Relaxed structures from a DFT study of Be on Cd's site at the coherent twin boundary on (111) in CdTe (F-43m)

They can include metastable forms and reference structures, such as a clean host or a free molecule. Learned potentials proposed many of the starting structures, and made any amorphous part.

A guest at one site (BeCd119Te120), relaxed in r2SCAN:
240
Lattice="13.9106 -8.0313 0 0 16.0625 0 0 0 37.8799" pbc="T T T"
Cd 6.962 -4.017 0.002
Cd 11.611 -4.026 0.047
Cd -0.001 0.002 0.005
Cd 4.634 0.002 0.005
Cd 9.278 -0.005 0.002
Cd 2.317 4.016 0.005
Cd 6.933 4.005 0.047
Cd 11.582 4.015 0.002
Cd 0.001 8.041 0.002
Cd 4.633 8.041 0.002
Cd 9.266 8.026 0.002
Cd 2.317 12.072 0.047
Te 6.969 -4.024 2.842
Te 4.639 -0.001 2.847
Te 9.288 -0.007 2.842
Te 13.909 0.019 2.842
Te 2.317 4.021 2.847
Te 11.576 4.008 2.842
Te 9.257 8.024 2.842
Te 13.906 8.03 2.847
Te 4.636 8.05 2.842
Te 11.64 -4.043 2.894
Te 6.905 3.988 2.894
Te 2.317 12.105 2.894
Cd 9.289 -5.36 3.796
Cd 6.964 -1.343 3.772
Cd 11.605 -1.348 3.796
Cd 9.257 2.671 3.796
Cd 2.318 6.705 3.772
Cd 6.94 6.684 3.796
Cd 11.582 6.689 3.772
Cd 0.001 10.727 3.796
Cd 4.634 10.727 3.796
Cd 2.318 -1.275 3.872
Cd 0.054 2.647 3.872
Cd 4.582 2.647 3.872
Te 9.329 -5.382 6.635
Te 11.644 -1.371 6.635
Te 6.968 -1.345 6.609
Te 9.218 2.649 6.635
Te 2.318 6.708 6.609
Te 6.903 6.66 6.635
Te 11.579 6.686 6.609
Te 0.003 10.771 6.635
Te 4.634 10.771 6.635
Te 2.318 -1.039 6.725
Te 0.259 2.529 6.725
Te 4.379 2.529 6.725
Cd 11.695 -6.702 7.56
Cd 9.294 -2.688 7.557
Cd 4.594 -2.582 7.56
Be 2.319 1.339 7.561
Cd 6.852 1.329 7.561
Cd 11.592 1.34 7.551
Cd 0.06 5.271 7.56
Cd 4.577 5.271 7.561
Cd 9.254 5.343 7.557
Cd 2.319 9.394 7.557
Cd 6.956 9.371 7.551
Cd 0.043 13.481 7.561
Te 2.32 1.338 10.09
Te 11.6 -6.694 10.403
Te 4.636 -2.671 10.403
Te 9.275 -2.677 10.403
Te 6.949 1.337 10.403
Te 11.593 1.338 10.399
Te 0.006 5.348 10.403
Te 4.633 5.349 10.403
Te 9.275 5.354 10.403
Te 2.32 9.369 10.403
Te 6.957 9.37 10.399
Te 0.004 13.392 10.403
Cd 9.277 -5.355 11.345
Cd 2.32 -1.273 11.266
Cd 6.956 -1.339 11.35
Cd 11.595 -1.34 11.345
Cd 0.058 2.644 11.266
Cd 4.581 2.644 11.266
Cd 9.273 2.676 11.345
Cd 2.32 6.692 11.35
Cd 6.955 6.691 11.345
Cd 11.594 6.693 11.35
Cd 0.002 10.71 11.345
Cd 4.637 10.71 11.345
Te 2.321 -1.31 14.119
Te 0.028 2.662 14.119
Te 4.614 2.662 14.119
Te 6.959 -1.341 14.189
Te 11.602 -1.342 14.184
Te 9.27 2.671 14.184
Te 2.321 6.694 14.189
Te 6.95 6.69 14.184
Te 11.593 6.691 14.189
Te 0 10.715 14.184
Te 4.641 10.715 14.184
Te 9.281 10.702 14.184
Cd 6.965 -4.018 15.134
Cd 11.622 -4.033 15.097
Cd 0.008 0.002 15.117
Cd 4.634 0.002 15.117
Cd 9.281 -0.007 15.134
Cd 2.321 4.008 15.117
Cd 6.93 3.999 15.097
Cd 11.587 4.014 15.134
Cd 0.005 8.037 15.134
Cd 4.637 8.037 15.134
Cd 9.271 8.025 15.134
Cd 2.321 12.078 15.097
Te 11.605 -4.023 17.946
Te 6.946 4.008 17.946
Te 2.321 12.058 17.946
Te 6.96 -4.018 17.974
Te 0.004 0 17.958
Te 4.637 0 17.958
Te 9.278 -0.004 17.974
Te 2.32 4.011 17.958
Te 11.591 4.014 17.974
Te 0.003 8.033 17.974
Te 4.638 8.033 17.974
Te 9.274 8.027 17.974
Cd 11.596 -6.694 18.913
Cd 4.638 -2.676 18.914
Cd 9.289 -2.686 18.91
Cd 2.32 1.337 18.916
Cd 6.955 1.337 18.914
Cd 11.594 1.337 18.924
Cd 9.263 5.345 18.911
Cd 0.003 5.351 18.913
Cd 4.637 5.351 18.913
Cd 2.32 9.383 18.91
Cd 6.957 9.368 18.924
Cd 0.003 13.386 18.913
Te 11.595 -6.694 21.756
Te 4.638 -2.677 21.756
Te 9.28 -2.681 21.755
Te 2.32 1.337 21.757
Te 6.955 1.337 21.756
Te 11.593 1.337 21.765
Te 0.002 5.352 21.756
Te 4.637 5.352 21.756
Te 9.27 5.35 21.755
Te 2.32 9.374 21.755
Te 6.957 9.369 21.765
Te 0.002 13.386 21.756
Cd 9.277 -5.356 22.711
Cd 2.32 -1.339 22.71
Cd 6.96 -1.342 22.703
Cd 11.595 -1.341 22.711
Cd 0.002 2.675 22.71
Cd 4.637 2.675 22.71
Cd 9.273 2.675 22.711
Cd 2.32 6.695 22.703
Cd 6.955 6.69 22.711
Cd 11.59 6.69 22.703
Cd 0.002 10.709 22.711
Cd 4.638 10.709 22.711
Te 6.956 -1.34 25.547
Te 2.319 6.693 25.547
Te 11.592 6.692 25.547
Te 9.274 -5.356 25.553
Te 2.319 -1.338 25.552
Te 11.593 -1.34 25.553
Te 0.001 2.675 25.552
Te 4.636 2.676 25.552
Te 9.273 2.676 25.553
Te 6.955 6.692 25.553
Te 0 10.708 25.553
Te 4.637 10.708 25.553
Cd 6.956 -4.015 26.507
Cd 11.593 -4.017 26.506
Cd 4.639 -0.002 26.508
Cd 9.273 -0.002 26.507
Cd 2.318 4.017 26.508
Cd 6.954 4.014 26.506
Cd 11.591 4.016 26.507
Cd 0.002 8.03 26.507
Cd 4.635 8.03 26.507
Cd 9.275 8.029 26.507
Cd 13.909 8.029 26.508
Cd 2.318 12.047 26.506
Te 6.955 -4.014 29.354
Te 11.592 -4.016 29.352
Te 4.638 -0.001 29.356
Te 9.272 -0.001 29.354
Te 2.317 4.018 29.356
Te 6.953 4.015 29.352
Te 11.591 4.017 29.354
Te 0 8.031 29.354
Te 4.635 8.031 29.355
Te 9.274 8.03 29.354
Te 13.907 8.03 29.356
Te 2.318 12.048 29.353
Cd 9.274 -5.354 30.303
Cd 2.317 -1.338 30.305
Cd 6.956 -1.339 30.314
Cd 11.591 -1.339 30.303
Cd -0.001 2.677 30.305
Cd 4.636 2.677 30.305
Cd 9.272 2.677 30.303
Cd 2.317 6.695 30.314
Cd 6.954 6.692 30.303
Cd 11.59 6.692 30.314
Cd 0 10.709 30.303
Cd 4.635 10.709 30.303
Te 9.274 -5.353 33.145
Te 13.908 -5.353 33.147
Te 2.317 -1.339 33.147
Te 11.592 -1.339 33.145
Te 4.636 2.679 33.147
Te 9.27 2.678 33.145
Te 6.953 6.692 33.145
Te -0.001 10.711 33.145
Te 4.634 10.711 33.145
Te 6.958 -1.34 33.157
Te 2.317 6.699 33.157
Te 11.586 6.691 33.157
Cd 11.59 -6.691 34.101
Cd 4.635 -2.677 34.101
Cd 9.279 -2.68 34.108
Cd 13.908 -2.676 34.101
Cd 2.317 1.34 34.094
Cd 6.954 1.34 34.101
Cd 11.591 1.34 34.088
Cd 4.636 5.355 34.101
Cd 9.265 5.351 34.108
Cd 2.317 9.379 34.108
Cd 6.954 9.371 34.088
Cd -0.001 13.386 34.101
Te 4.638 -2.677 36.944
Te 13.909 -2.673 36.944
Te 2.317 1.34 36.935
Te 6.956 1.338 36.944
Te 11.59 1.34 36.928
Te 4.635 5.358 36.944
Te 13.906 5.354 36.944
Te 6.954 9.371 36.928
Te 11.588 9.369 36.944
Te 9.293 -2.688 36.952
Te 9.25 5.343 36.952
Te 2.317 9.396 36.952

A guest at one site (BeCd119Te120), relaxed in r2SCAN:
240
Lattice="13.9106 -8.0313 0 0 16.0625 0 0 0 37.8799" pbc="T T T"
Cd 6.957 -4.011 0.015
Cd 11.595 -4.019 0.015
Cd 0 0 0.003
Cd 9.273 0 0.003
Cd 11.589 4.012 0.015
Cd 0.004 8.03 0.015
Cd 4.637 8.031 0.003
Cd 9.269 8.03 0.015
Cd 2.317 12.051 0.015
Te 4.637 -0.01 2.836
Te 9.276 -0.001 2.847
Te 2.31 4.02 2.836
Te 6.964 4.02 2.836
Te 4.637 8.034 2.846
Te 13.908 8.03 2.847
Te 6.958 -4.003 2.858
Te 11.602 -4.024 2.858
Te 11.583 4.007 2.858
Te 0.012 8.027 2.858
Te 9.262 8.027 2.858
Te 2.316 12.059 2.858
Cd 4.637 2.677 3.738
Cd 9.274 -5.354 3.8
Cd 2.316 -1.324 3.817
Cd 6.958 -1.324 3.817
Cd 11.596 -1.341 3.791
Cd 0.012 2.667 3.817
Cd 9.262 2.667 3.817
Cd 2.333 6.688 3.817
Cd 6.941 6.688 3.817
Cd 11.588 6.69 3.791
Cd 0 10.708 3.8
Cd 4.637 10.713 3.791
Te 9.274 -5.354 6.643
Te 11.595 -1.34 6.632
Te 4.637 2.677 6.577
Te 11.59 6.691 6.632
Te 0 10.708 6.643
Te 4.637 10.711 6.632
Te 2.319 -1.304 6.661
Te 6.955 -1.304 6.661
Te 0.031 2.66 6.661
Te 9.244 2.66 6.661
Te 2.349 6.675 6.661
Te 6.926 6.675 6.661
Cd 11.6 -6.693 7.586
Cd 4.637 -2.671 7.572
Cd 9.271 -2.671 7.586
Cd 11.585 1.338 7.586
Cd 0.006 5.351 7.572
Cd 9.269 5.351 7.572
Cd 2.323 9.364 7.586
Cd 6.952 9.364 7.586
Cd 0.004 13.392 7.586
Cd 2.373 1.37 7.66
Cd 6.901 1.37 7.66
Cd 4.637 5.292 7.66
Te 11.645 -6.67 10.43
Te 13.903 -2.672 10.416
Te 9.228 -2.643 10.43
Te 11.539 1.361 10.43
Te 9.282 5.359 10.416
Te 2.325 9.313 10.43
Te 6.949 9.312 10.43
Te 0.047 13.42 10.43
Te 4.637 13.377 10.416
Te 2.578 1.488 10.518
Te 6.696 1.489 10.518
Te 4.637 5.055 10.518
Cd 9.274 -5.354 11.34
Cd 0 10.708 11.34
Cd 2.37 -1.251 11.35
Cd 6.904 -1.251 11.35
Cd 11.577 -1.33 11.354
Cd 0.101 2.678 11.35
Be 4.637 2.677 11.356
Cd 9.173 2.678 11.35
Cd 2.369 6.605 11.35
Cd 6.905 6.605 11.35
Cd 11.608 6.702 11.354
Cd 4.637 10.691 11.354
Te 4.637 2.677 13.869
Te 9.274 -5.354 14.182
Te 2.316 -1.329 14.188
Te 6.958 -1.329 14.188
Te 11.595 -1.34 14.193
Te 0.007 2.67 14.188
Te 9.267 2.67 14.188
Te 2.328 6.69 14.188
Te 6.946 6.69 14.188
Te 11.59 6.691 14.193
Te 0 10.708 14.182
Te 4.637 10.712 14.193
Cd 4.637 0.064 15.043
Cd 2.374 3.984 15.043
Cd 6.9 3.984 15.043
Cd 6.957 -4.01 15.129
Cd 11.596 -4.02 15.129
Cd 9.278 -0.002 15.141
Cd 11.589 4.011 15.129
Cd 0.006 8.03 15.129
Cd 4.637 8.036 15.141
Cd 9.269 8.03 15.129
Cd 13.907 8.029 15.141
Cd 2.317 12.052 15.129
Te 4.637 0.03 17.899
Te 2.344 4.001 17.899
Te 6.93 4.001 17.899
Te 6.958 -4.008 17.969
Te 11.598 -4.022 17.969
Te 9.276 -0.001 17.979
Te 11.586 4.01 17.969
Te 0.008 8.029 17.969
Te 4.637 8.033 17.979
Te 9.266 8.029 17.969
Te 13.909 8.03 17.979
Te 2.316 12.055 17.969
Cd 9.282 -2.68 18.921
Cd 4.637 -2.643 18.88
Cd 2.326 1.343 18.901
Cd 6.948 1.343 18.901
Cd 11.598 1.333 18.921
Cd 0.029 5.337 18.88
Cd 4.637 5.345 18.901
Cd 9.244 5.337 18.88
Cd 13.903 5.352 18.92
Cd 2.32 9.378 18.921
Cd 6.953 9.378 18.921
Cd 11.586 9.364 18.92
Te 4.637 -2.664 21.73
Te 2.321 1.34 21.743
Te 6.952 1.34 21.743
Te 0.011 5.347 21.73
Te 9.262 5.347 21.73
Te 4.637 5.351 21.743
Te 9.277 -2.678 21.761
Te 11.594 1.336 21.761
Te 13.907 5.353 21.761
Te 2.319 9.373 21.761
Te 6.954 9.373 21.761
Te 11.59 9.367 21.761
Cd 9.274 -5.354 22.711
Cd 2.319 -1.336 22.698
Cd 6.954 -1.336 22.698
Cd 11.606 -1.347 22.696
Cd 0.003 2.677 22.698
Cd 4.637 2.677 22.702
Cd 9.271 2.677 22.698
Cd 2.32 6.69 22.698
Cd 6.953 6.69 22.698
Cd 11.578 6.685 22.696
Cd 0 10.708 22.711
Cd 4.637 10.724 22.696
Te 2.319 -1.338 25.541
Te 6.954 -1.338 25.541
Te 11.597 -1.342 25.54
Te 0.001 2.677 25.541
Te 4.637 2.677 25.544
Te 9.272 2.677 25.541
Te 2.319 6.691 25.541
Te 6.954 6.691 25.541
Te 11.587 6.69 25.54
Te 4.637 10.714 25.54
Te 9.273 -5.354 25.552
Te 0 10.708 25.552
Cd 6.954 -4.013 26.501
Cd 11.594 -4.016 26.501
Cd 4.637 0 26.5
Cd 9.277 -0.002 26.492
Cd 2.318 4.015 26.5
Cd 6.955 4.015 26.5
Cd 11.589 4.015 26.501
Cd 0.001 8.029 26.501
Cd 4.637 8.035 26.492
Cd 9.272 8.029 26.501
Cd 13.907 8.029 26.492
Cd 2.319 12.049 26.501
Te 6.955 -4.015 29.348
Te 11.592 -4.016 29.348
Te 0 0 29.342
Te 4.637 -0.001 29.347
Te 9.274 0 29.342
Te 2.318 4.016 29.347
Te 6.956 4.016 29.347
Te 11.591 4.016 29.348
Te 0 8.031 29.348
Te 4.637 8.032 29.342
Te 9.273 8.031 29.348
Te 2.319 12.047 29.348
Cd 9.274 -5.354 30.299
Cd 2.317 -1.338 30.299
Cd 6.957 -1.338 30.299
Cd 11.591 -1.338 30.298
Cd 0 2.675 30.298
Cd 4.637 2.677 30.296
Cd 9.274 2.675 30.299
Cd 2.32 6.694 30.299
Cd 6.954 6.694 30.299
Cd 11.593 6.693 30.298
Cd 0 10.708 30.299
Cd 4.637 10.707 30.298
Te 9.274 -5.354 33.141
Te 13.909 -5.355 33.141
Te 6.956 -1.34 33.141
Te 11.589 -1.337 33.14
Te 4.637 2.677 33.139
Te 9.275 2.677 33.141
Te 2.318 6.694 33.141
Te 6.955 6.694 33.141
Te 11.595 6.694 33.14
Te 0 10.708 33.141
Te 4.637 10.705 33.14
Te 2.317 14.723 33.141
Cd 11.591 -6.692 34.096
Cd 9.274 -2.678 34.096
Cd 13.908 -2.676 34.088
Cd 2.318 1.338 34.089
Cd 6.955 1.338 34.089
Cd 11.593 1.339 34.096
Cd 4.637 5.354 34.089
Cd 9.276 5.355 34.088
Cd 2.317 9.371 34.096
Cd 6.956 9.371 34.096
Cd -0.001 13.384 34.096
Cd 4.637 13.383 34.088
Te 9.277 -2.679 36.939
Te 13.906 -2.674 36.931
Te 2.318 1.338 36.931
Te 6.955 1.338 36.932
Te 11.595 1.337 36.939
Te 4.637 5.354 36.931
Te 9.279 5.357 36.931
Te 13.907 5.352 36.939
Te 2.318 9.374 36.939
Te 6.955 9.374 36.939
Te 11.589 9.368 36.939
Te 4.637 13.38 36.931
Cd 4.637 -0.006 37.875
Cd 2.313 4.018 37.875
Cd 6.96 4.019 37.875

A guest at one site (BeCd119Te120), relaxed in r2SCAN:
240
Lattice="13.9106 -8.0313 0 0 16.0625 0 0 0 37.8799" pbc="T T T"
Cd 6.954 -3.999 0.008
Cd 11.608 -4.023 0.008
Cd 11.577 4.008 0.008
Cd 0.014 8.021 0.008
Cd 9.26 8.021 0.008
Cd 2.32 12.064 0.008
Cd 4.637 0.064 0.089
Cd 2.375 3.983 0.089
Cd 6.9 3.983 0.089
Te 6.953 -3.957 2.847
Te 11.645 -4.043 2.847
Te 9.282 -0.005 2.829
Te 11.54 3.989 2.847
Te 0.05 7.999 2.847
Te 4.637 8.04 2.829
Te 9.225 7.999 2.847
Te 13.903 8.026 2.829
Te 2.322 12.105 2.847
Te 4.637 0.298 2.943
Te 2.578 3.866 2.943
Te 6.697 3.866 2.943
Cd 9.275 -5.354 3.763
Cd 2.367 -1.25 3.77
Cd 6.908 -1.25 3.769
Cd 11.61 -1.349 3.763
Cd 0.102 2.674 3.77
Be 4.638 2.677 3.781
Cd 9.173 2.674 3.77
Cd 2.372 6.606 3.77
Cd 6.903 6.607 3.77
Cd 11.575 6.683 3.763
Cd 0.001 10.708 3.763
Cd 4.637 10.728 3.763
Te 4.637 2.677 6.296
Te 9.274 -5.354 6.605
Te 2.325 -1.336 6.607
Te 6.95 -1.336 6.606
Te 11.592 -1.338 6.604
Te 0.006 2.681 6.607
Te 9.269 2.681 6.607
Te 2.318 6.686 6.607
Te 6.956 6.686 6.607
Te 11.594 6.693 6.604
Te 0 10.708 6.605
Te 4.637 10.707 6.604
Cd 2.373 1.37 7.469
Cd 6.902 1.37 7.469
Cd 4.637 5.292 7.469
Cd 11.595 -6.694 7.553
Cd 9.274 -2.674 7.553
Cd 13.908 -2.675 7.558
Cd 11.59 1.338 7.553
Cd 9.277 5.356 7.558
Cd 2.321 9.368 7.553
Cd 6.954 9.368 7.553
Cd 0.001 13.388 7.553
Cd 4.638 13.382 7.557
Te 2.342 1.352 10.331
Te 6.932 1.352 10.331
Te 4.637 5.328 10.331
Te 11.596 -6.691 10.398
Te 9.27 -2.675 10.398
Te 13.909 -2.676 10.4
Te 11.588 1.34 10.398
Te 9.276 5.355 10.4
Te 2.319 9.366 10.398
Te 6.955 9.366 10.398
Te 0.004 13.388 10.398
Te 4.637 13.383 10.4
Cd 9.274 -5.354 11.345
Cd 2.323 -1.315 11.32
Cd 6.951 -1.315 11.32
Cd 11.589 -1.337 11.347
Cd 0.022 2.669 11.32
Cd 4.637 2.677 11.35
Cd 9.252 2.669 11.32
Cd 2.337 6.678 11.32
Cd 6.937 6.678 11.32
Cd 11.595 6.694 11.348
Cd 0 10.708 11.345
Cd 4.637 10.705 11.347
Te 9.274 -5.354 14.185
Te 2.318 -1.33 14.166
Te 6.956 -1.33 14.166
Te 11.594 -1.339 14.187
Te 0.007 2.672 14.166
Te 4.637 2.677 14.182
Te 9.267 2.672 14.166
Te 2.326 6.689 14.166
Te 6.948 6.689 14.166
Te 11.591 6.692 14.187
Te 0 10.708 14.185
Te 4.637 10.71 14.187
Cd 6.956 -4.006 15.125
Cd 11.6 -4.021 15.125
Cd 0.001 0.001 15.131
Cd 4.637 -0.003 15.129
Cd 9.273 0.001 15.131
Cd 2.316 4.017 15.129
Cd 6.958 4.017 15.129
Cd 11.584 4.01 15.125
Cd 0.009 8.027 15.125
Cd 4.637 8.03 15.131
Cd 9.265 8.027 15.125
Cd 2.318 12.057 15.125
Te 6.955 -4.012 17.969
Te 11.595 -4.017 17.969
Te 0 0 17.973
Te 4.637 0 17.971
Te 9.274 0 17.973
Te 2.318 4.016 17.971
Te 6.955 4.016 17.971
Te 11.589 4.014 17.969
Te 0.003 8.03 17.969
Te 4.637 8.031 17.973
Te 9.271 8.03 17.969
Te 2.318 12.05 17.969
Cd 4.637 -2.676 18.925
Cd 9.276 -2.679 18.92
Cd 2.319 1.339 18.923
Cd 6.955 1.339 18.923
Cd 11.595 1.337 18.92
Cd 0 5.354 18.925
Cd 4.637 5.354 18.922
Cd 9.273 5.354 18.925
Cd 13.908 5.353 18.92
Cd 2.318 9.373 18.92
Cd 6.955 9.373 18.92
Cd 11.589 9.369 18.92
Te 11.591 -6.693 21.763
Te 4.637 -2.676 21.767
Te 9.274 -2.678 21.763
Te 2.319 1.339 21.765
Te 6.955 1.339 21.765
Te 11.593 1.339 21.763
Te 0 5.354 21.767
Te 4.637 5.354 21.765
Te 9.273 5.354 21.767
Te 2.318 9.371 21.763
Te 6.955 9.371 21.763
Te -0.001 13.385 21.763
Cd 9.274 -5.354 22.716
Cd 2.317 -1.338 22.716
Cd 6.957 -1.338 22.716
Cd 11.591 -1.338 22.715
Cd -0.001 2.676 22.716
Cd 4.637 2.677 22.718
Cd 9.274 2.676 22.716
Cd 2.319 6.694 22.716
Cd 6.954 6.694 22.716
Cd 11.593 6.693 22.715
Cd 0 10.708 22.716
Cd 4.637 10.708 22.715
Te 9.274 -5.354 25.559
Te 2.316 -1.337 25.559
Te 6.957 -1.337 25.559
Te 11.591 -1.338 25.558
Te 0 2.675 25.559
Te 4.637 2.677 25.56
Te 9.273 2.675 25.559
Te 2.321 6.694 25.559
Te 6.953 6.694 25.559
Te 11.593 6.693 25.558
Te 0 10.708 25.558
Te 4.637 10.708 25.558
Cd 6.954 -4.015 26.512
Cd 11.593 -4.015 26.512
Cd 4.637 -0.001 26.513
Cd 9.275 -0.001 26.522
Cd 2.317 4.016 26.513
Cd 6.956 4.016 26.513
Cd 11.591 4.016 26.512
Cd 0 8.03 26.511
Cd 4.637 8.033 26.522
Cd 9.273 8.03 26.512
Cd 13.909 8.03 26.522
Cd 2.319 12.048 26.511
Te 6.955 -4.014 29.359
Te 11.594 -4.016 29.359
Te 4.637 -0.001 29.361
Te 9.279 -0.003 29.371
Te 2.318 4.016 29.361
Te 6.956 4.016 29.361
Te 11.59 4.016 29.359
Te 0.001 8.03 29.359
Te 4.637 8.037 29.371
Te 9.273 8.03 29.359
Te 13.906 8.028 29.371
Te 2.319 12.049 29.359
Cd 9.274 -5.354 30.304
Cd 2.319 -1.339 30.315
Cd 6.955 -1.339 30.315
Cd 11.6 -1.343 30.323
Cd 0 2.678 30.315
Cd 4.637 2.677 30.308
Cd 9.274 2.678 30.315
Cd 2.318 6.693 30.315
Cd 6.956 6.693 30.315
Cd 11.585 6.688 30.323
Cd 0 10.708 30.304
Cd 4.637 10.717 30.323
Te 9.274 -5.354 33.143
Te 4.637 2.677 33.149
Te 0 10.708 33.143
Te 13.909 -5.356 33.158
Te 11.614 -1.351 33.166
Te 6.958 -1.34 33.158
Te 9.276 2.675 33.158
Te 2.319 6.695 33.158
Te 6.955 6.695 33.158
Te 11.57 6.68 33.166
Te 4.637 10.734 33.166
Te 2.316 14.723 33.158
Cd 4.637 -2.652 34.141
Cd 9.283 -2.679 34.096
Cd 2.32 1.339 34.099
Cd 6.955 1.339 34.099
Cd 11.598 1.332 34.096
Cd 0.022 5.342 34.141
Cd 9.253 5.342 34.141
Cd 4.637 5.353 34.099
Cd 13.902 5.353 34.096
Cd 2.322 9.378 34.096
Cd 6.953 9.378 34.096
Cd 11.587 9.363 34.096
Te 9.289 -2.685 36.937
Te 2.315 1.336 36.942
Te 6.959 1.336 36.942
Te 11.607 1.329 36.936
Te 13.896 5.346 36.937
Te 4.637 5.358 36.942
Te 2.319 9.386 36.937
Te 6.955 9.386 36.936
Te 11.578 9.361 36.937
Te 4.637 -2.619 36.989
Te 0.051 5.325 36.989
Te 9.224 5.325 36.989
Cd 9.283 -0.005 37.871
Cd 4.637 8.041 37.871
Cd 13.903 8.026 37.871
